Relaxed structures: P6/mmm MgB2(10-11) on Fm-3m YP(100)

10 cells of MgB2(10-11) on 8 of YP(100), with [5-72-3] along [010]; the film is strained by +0.3% and −4.8% in the plane and +1.4% along its normal. The learned potential PET-MAD placed the film on the substrate, for up to three pairs of terminations. DFT then relaxed up to 6 Å on each side of the interface, with the rest of the substrate held and the rest of the film rigid, and the same atoms of each slab alone.

The interface (120 B, 60 Mg, 40 P and 40 Y atoms), relaxed in r2SCAN+rVV10:
260
Lattice="-8.018 8.018 0 -4.009 -12.027 0 0 0 38.4" pbc="T T F"
P -6.013 -10.019 6.858
P -10.022 -6.01 6.858
P -6.013 -6.01 6.858
P -2.004 -6.01 6.858
P -10.022 -2.001 6.858
P -6.013 -2.001 6.858
P -2.004 -2.001 6.858
P -6.013 2.008 6.858
Y -4.01 -12.023 6.977
Y -8.019 -8.014 6.977
Y -4.01 -8.014 6.977
Y -8.019 -4.005 6.977
Y -4.01 -4.005 6.977
Y -8.019 0.004 6.977
Y -4.01 0.004 6.977
Y -8.019 4.013 6.977
P -4.012 -8.016 9.731
Y -6.014 -6.012 9.704
Y -2.005 -6.012 9.704
P -8.021 -4.007 9.731
P -4.012 -4.007 9.731
Y -10.023 -2.003 9.704
Y -6.014 -2.003 9.704
Y -2.005 -2.003 9.704
P -8.021 0.002 9.731
P -4.012 0.002 9.731
P -0.003 0.002 9.731
Y -6.014 2.006 9.704
Y -2.005 2.006 9.704
P -8.021 4.011 9.731
P -4.012 4.011 9.731
Y -6.014 6.015 9.704
Y -4.009 -8.018 12.55
P -6.013 -6.013 12.55
P -2.004 -6.014 12.55
Y -8.018 -4.009 12.55
Y -4.009 -4.009 12.55
P -10.023 -2.004 12.55
P -6.013 -2.005 12.55
P -2.005 -2.005 12.55
Y -8.018 0 12.55
Y -4.009 0 12.55
Y 0 0 12.55
P -6.013 2.005 12.55
P -2.004 2.005 12.55
Y -8.018 4.009 12.55
Y -4.009 4.009 12.55
P -6.013 6.014 12.55
Y -5.961 -10.009 15.335
Y -10.022 -6.01 15.346
P -4.001 -0.006 15.337
Y -6.027 1.976 15.345
P -4.008 4.007 15.311
P -3.973 -7.98 15.417
Y -6.013 -6.014 15.389
P -11.998 -4 15.379
P -8.036 -4.016 15.386
P -4.005 -4.021 15.426
Y -10.021 -1.995 15.353
Y -6.024 -2.028 15.392
Y -1.983 -2.01 15.363
P -8.043 -0.014 15.383
Y -10.017 2.016 15.351
P -8.014 3.996 15.355
Y -3.843 0.075 18.028
Y -4.001 3.885 17.967
P -5.9 -9.929 18.15
Y -8.018 -4.149 18.13
Y -7.973 -0.15 18.128
Y -7.93 3.888 18.082
Y -3.949 -7.975 18.215
Y -11.967 -4.063 18.15
Y -3.897 -3.889 18.212
P -6.053 1.855 18.205
P -6.058 -2.061 18.264
P -1.903 -1.953 18.252
P -6.045 5.876 18.325
P -6.115 -6.075 18.372
P -10.025 -2.035 18.514
P -9.934 2.094 18.589
B -7.175 -6.659 20.197
B -9.974 -5.349 20.185
B -6.806 -2.233 20.189
B -6.379 2.252 20.177
B -9.648 -1.033 20.28
B -9.329 3.294 20.349
B -3.724 0.775 20.596
Mg -6.674 -9.103 20.69
B -4.453 -7.938 20.746
B -4.114 -3.609 20.718
Mg -3.118 -1.478 20.721
B -0.854 -0.26 20.668
Mg -5.832 -0.187 20.745
Mg -3.93 -10.208 20.794
Mg -3.523 -5.851 20.808
Mg -6.238 -4.627 20.787
Mg -5.457 4.319 20.778
Mg -8.409 5.448 20.793
B -8.418 -5.573 20.907
B -11.279 -4.488 20.933
Mg -9.104 -3.293 20.854
B -8.037 -1.182 20.893
Mg -8.759 1.068 20.868
B -7.673 3.184 20.873
B -2.876 -8.148 21.03
B -4.856 1.959 21.025
B -5.695 -6.972 21.091
B -2.514 -3.759 21.082
B -5.293 -2.526 21.061
B -2.13 0.626 21.157
B -7.281 4.058 22.448
B -8.065 -4.784 22.486
B -10.895 -3.562 22.507
B -2.078 -2.787 22.547
B -7.659 -0.363 22.472
B -4.454 2.857 22.51
B -2.476 -7.187 22.558
B -5.266 -6.034 22.584
B -4.858 -1.591 22.553
B -1.663 1.606 22.582
Mg -7.484 -7.061 22.927
Mg -7.078 -2.65 22.926
Mg -9.887 -1.445 22.936
Mg -6.665 1.78 22.89
Mg -9.491 2.954 22.942
Mg -6.277 6.184 22.895
Mg -4.705 -8.307 23.037
Mg -4.296 -3.891 23.026
Mg -1.097 -0.679 23.012
Mg -3.889 0.548 22.979
B -6.494 -4.949 23.246
B -9.267 -3.727 23.22
B -6.084 -0.519 23.224
B -8.862 0.673 23.234
B -5.666 3.924 23.201
B -8.471 5.072 23.232
B -4.066 -10.57 23.264
B -3.674 -6.176 23.285
B -3.285 -1.761 23.274
B -2.886 2.678 23.257
B -3.652 -9.649 24.703
B -6.472 -8.44 24.701
B -3.253 -5.24 24.708
B -6.068 -4.03 24.695
B -8.873 -2.818 24.683
B -2.863 -0.831 24.705
B -5.661 0.387 24.684
B -8.465 1.591 24.684
B -5.263 4.806 24.674
B -8.065 5.993 24.686
Mg -7.459 3.732 25.049
Mg -2.646 -7.503 25.075
Mg -5.462 -6.295 25.082
Mg -8.265 -5.088 25.05
Mg -11.067 -3.892 25.062
Mg -2.248 -3.093 25.072
Mg -5.06 -1.882 25.07
Mg -7.86 -0.678 25.054
Mg -1.853 1.322 25.078
Mg -4.659 2.534 25.052
B -4.857 -8.566 25.427
B -7.663 -7.363 25.427
B -4.456 -4.156 25.427
B -7.262 -2.953 25.427
B -10.069 -1.75 25.427
B -1.249 -0.949 25.427
B -4.055 0.254 25.427
B -6.861 1.457 25.427
B -9.668 2.66 25.427
B -6.46 5.867 25.427
B -4.417 -7.633 26.855
B -7.223 -6.43 26.855
B -10.029 -5.228 26.855
B -4.016 -3.223 26.855
B -6.822 -2.021 26.855
B -9.628 -0.818 26.855
B -0.808 -0.016 26.855
B -3.615 1.187 26.855
B -6.421 2.389 26.855
B -9.227 3.592 26.855
Mg -3.818 -9.907 27.187
Mg -6.624 -8.704 27.187
Mg -3.417 -5.497 27.187
Mg -6.223 -4.294 27.187
Mg -9.029 -3.091 27.187
Mg -3.016 -1.087 27.187
Mg -5.822 0.116 27.187
Mg -8.629 1.319 27.187
Mg -5.421 4.526 27.187
Mg -8.228 5.728 27.187
B -2.802 -7.763 27.557
B -5.609 -6.561 27.557
B -8.415 -5.358 27.557
B -11.221 -4.155 27.557
B -2.401 -3.353 27.557
B -5.208 -2.151 27.557
B -8.014 -0.948 27.557
B -2.001 1.057 27.557
B -4.807 2.259 27.557
B -7.613 3.462 27.557
B -5.592 -10.043 29.008
B -2.385 -6.835 29.008
B -5.191 -5.633 29.008
B -7.998 -4.43 29.008
B -10.804 -3.227 29.008
B -1.984 -2.425 29.008
B -4.79 -1.223 29.008
B -7.597 -0.02 29.008
B -4.389 3.187 29.008
B -7.196 4.39 29.008
Mg -4.579 -7.919 29.251
Mg -7.385 -6.717 29.251
Mg -10.191 -5.514 29.251
Mg -4.178 -3.51 29.251
Mg -6.984 -2.307 29.251
Mg -9.79 -1.104 29.251
Mg -0.971 -0.302 29.251
Mg -3.777 0.9 29.251
Mg -6.583 2.103 29.251
Mg -9.39 3.306 29.251
B -4 -10.229 29.696
B -6.807 -9.026 29.696
B -3.599 -5.819 29.696
B -6.406 -4.616 29.696
B -9.212 -3.414 29.696
B -3.199 -1.409 29.696
B -6.005 -0.206 29.696
B -8.811 0.996 29.696
B -5.604 4.203 29.696
B -8.41 5.406 29.696
B -3.568 -9.297 31.286
B -6.375 -8.094 31.286
B -3.168 -4.887 31.286
B -5.974 -3.684 31.286
B -8.78 -2.482 31.286
B -2.767 -0.477 31.286
B -5.573 0.725 31.286
B -8.379 1.928 31.286
B -5.172 5.135 31.286
B -7.978 6.338 31.286
Mg -2.567 -7.175 31.508
Mg -5.374 -5.972 31.508
Mg -8.18 -4.769 31.508
Mg -10.986 -3.566 31.508
Mg -2.167 -2.765 31.508
Mg -4.973 -1.562 31.508
Mg -7.779 -0.359 31.508
Mg -1.766 1.645 31.508
Mg -4.572 2.848 31.508
Mg -7.378 4.051 31.508
B -4.788 -8.28 31.634
B -7.595 -7.077 31.634
B -4.387 -3.87 31.634
B -7.194 -2.667 31.634
B -10 -1.464 31.634
B -1.18 -0.662 31.634
B -3.986 0.54 31.634
B -6.793 1.743 31.634
B -9.599 2.946 31.634
B -6.392 6.153 31.634

The strained slab of P6/mmm MgB2(10-11) alone (120 B and 60 Mg atoms), relaxed in r2SCAN+rVV10:
180
Lattice="-8.018 8.018 0 -4.009 -12.027 0 0 0 24" pbc="T T F"
B -4.39 -7.788 6.406
B -7.197 -6.585 6.406
B -10.003 -5.383 6.406
B -3.99 -3.378 6.406
B -6.796 -2.175 6.406
B -9.602 -0.973 6.406
B -0.782 -0.171 6.406
B -3.589 1.032 6.406
B -6.395 2.234 6.406
B -9.201 3.437 6.406
Mg -3.823 -10.11 6.609
Mg -6.629 -8.908 6.609
Mg -3.422 -5.7 6.609
Mg -6.228 -4.498 6.609
Mg -9.034 -3.295 6.609
Mg -3.021 -1.29 6.609
Mg -5.827 -0.088 6.609
Mg -8.633 1.115 6.609
Mg -5.426 4.322 6.609
Mg -8.232 5.525 6.609
B -2.821 -8.007 6.743
B -5.627 -6.804 6.744
B -8.433 -5.602 6.743
B -11.239 -4.399 6.743
B -2.42 -3.597 6.743
B -5.226 -2.395 6.744
B -8.032 -1.192 6.743
B -2.019 0.813 6.743
B -4.825 2.015 6.743
B -7.631 3.218 6.743
B -5.628 -10.332 8.405
B -2.421 -7.125 8.405
B -5.227 -5.922 8.405
B -8.034 -4.72 8.405
B -10.84 -3.517 8.405
B -2.02 -2.715 8.405
B -4.826 -1.512 8.405
B -7.633 -0.31 8.405
B -4.426 2.897 8.405
B -7.232 4.1 8.405
Mg -4.661 -8.229 8.854
Mg -7.467 -7.026 8.854
Mg -4.26 -3.819 8.854
Mg -7.066 -2.616 8.854
Mg -9.872 -1.414 8.854
Mg -1.052 -0.612 8.854
Mg -3.859 0.591 8.854
Mg -6.665 1.794 8.854
Mg -9.471 2.996 8.854
Mg -6.264 6.204 8.854
B -4.045 -10.523 9.073
B -3.644 -6.113 9.073
B -6.451 -4.91 9.073
B -9.257 -3.707 9.072
B -3.244 -1.703 9.073
B -6.05 -0.5 9.072
B -8.856 0.702 9.072
B -2.843 2.707 9.073
B -5.649 3.91 9.072
B -8.455 5.112 9.073
B -3.631 -9.598 10.56
B -6.437 -8.395 10.56
B -3.23 -5.188 10.56
B -6.036 -3.985 10.56
B -8.843 -2.782 10.56
B -2.829 -0.778 10.56
B -5.636 0.425 10.56
B -8.442 1.628 10.56
B -5.234 4.835 10.56
B -8.041 6.037 10.56
Mg -2.628 -7.46 10.935
Mg -5.434 -6.257 10.935
Mg -8.24 -5.054 10.935
Mg -11.047 -3.852 10.935
Mg -2.227 -3.05 10.935
Mg -5.033 -1.847 10.935
Mg -7.839 -0.645 10.935
Mg -1.826 1.36 10.935
Mg -4.632 2.563 10.935
Mg -7.439 3.765 10.935
B -4.834 -8.536 11.29
B -7.64 -7.333 11.29
B -4.433 -4.126 11.29
B -7.239 -2.923 11.29
B -10.045 -1.72 11.29
B -1.226 -0.919 11.29
B -4.032 0.284 11.29
B -6.838 1.487 11.29
B -9.645 2.689 11.29
B -6.437 5.897 11.29
B -4.393 -7.603 12.719
B -7.2 -6.401 12.719
B -10.006 -5.198 12.719
B -3.993 -3.193 12.719
B -6.799 -1.991 12.719
B -9.605 -0.788 12.719
B -0.785 0.014 12.719
B -3.592 1.216 12.719
B -6.398 2.419 12.719
B -9.204 3.622 12.719
Mg -3.795 -9.877 13.05
Mg -6.601 -8.674 13.05
Mg -3.394 -5.467 13.05
Mg -6.2 -4.264 13.05
Mg -9.006 -3.062 13.05
Mg -2.993 -1.057 13.05
Mg -5.799 0.146 13.05
Mg -8.605 1.348 13.05
Mg -5.398 4.556 13.05
Mg -8.204 5.758 13.05
B -2.779 -7.733 13.42
B -5.585 -6.531 13.42
B -8.392 -5.328 13.42
B -11.198 -4.125 13.42
B -2.378 -3.324 13.42
B -5.185 -2.121 13.42
B -7.991 -0.918 13.42
B -1.977 1.086 13.42
B -4.784 2.289 13.42
B -7.59 3.492 13.42
B -5.569 -10.013 14.871
B -2.362 -6.806 14.871
B -5.168 -5.603 14.871
B -7.974 -4.4 14.871
B -10.781 -3.197 14.871
B -1.961 -2.396 14.871
B -4.767 -1.193 14.871
B -7.573 0.01 14.871
B -4.366 3.217 14.871
B -7.173 4.42 14.871
Mg -4.556 -7.89 15.114
Mg -7.362 -6.687 15.114
Mg -10.168 -5.484 15.114
Mg -4.155 -3.48 15.114
Mg -6.961 -2.277 15.114
Mg -9.767 -1.074 15.114
Mg -0.948 -0.272 15.114
Mg -3.754 0.93 15.114
Mg -6.56 2.133 15.114
Mg -9.366 3.336 15.114
B -3.977 -10.199 15.56
B -6.784 -8.996 15.56
B -3.576 -5.789 15.56
B -6.383 -4.587 15.56
B -9.189 -3.384 15.56
B -3.175 -1.379 15.56
B -5.982 -0.177 15.56
B -8.788 1.026 15.56
B -5.581 4.233 15.56
B -8.387 5.436 15.56
B -3.545 -9.267 17.149
B -6.352 -8.065 17.149
B -9.158 -6.862 17.149
B -3.144 -4.857 17.149
B -5.951 -3.655 17.149
B -8.757 -2.452 17.149
B -2.744 -0.448 17.149
B -5.55 0.755 17.149
B -8.356 1.958 17.149
B -7.955 6.368 17.149
Mg -2.544 -7.145 17.371
Mg -5.351 -5.942 17.371
Mg -8.157 -4.739 17.371
Mg -10.963 -3.537 17.371
Mg -2.143 -2.735 17.371
Mg -4.95 -1.532 17.371
Mg -7.756 -0.329 17.371
Mg -1.743 1.675 17.371
Mg -4.549 2.878 17.371
Mg -7.355 4.08 17.371
B -4.765 -8.25 17.497
B -7.571 -7.047 17.497
B -4.364 -3.84 17.497
B -7.171 -2.637 17.497
B -9.977 -1.434 17.497
B -1.157 -0.633 17.497
B -3.963 0.57 17.497
B -6.77 1.773 17.497
B -9.576 2.976 17.497
B -6.369 6.183 17.497
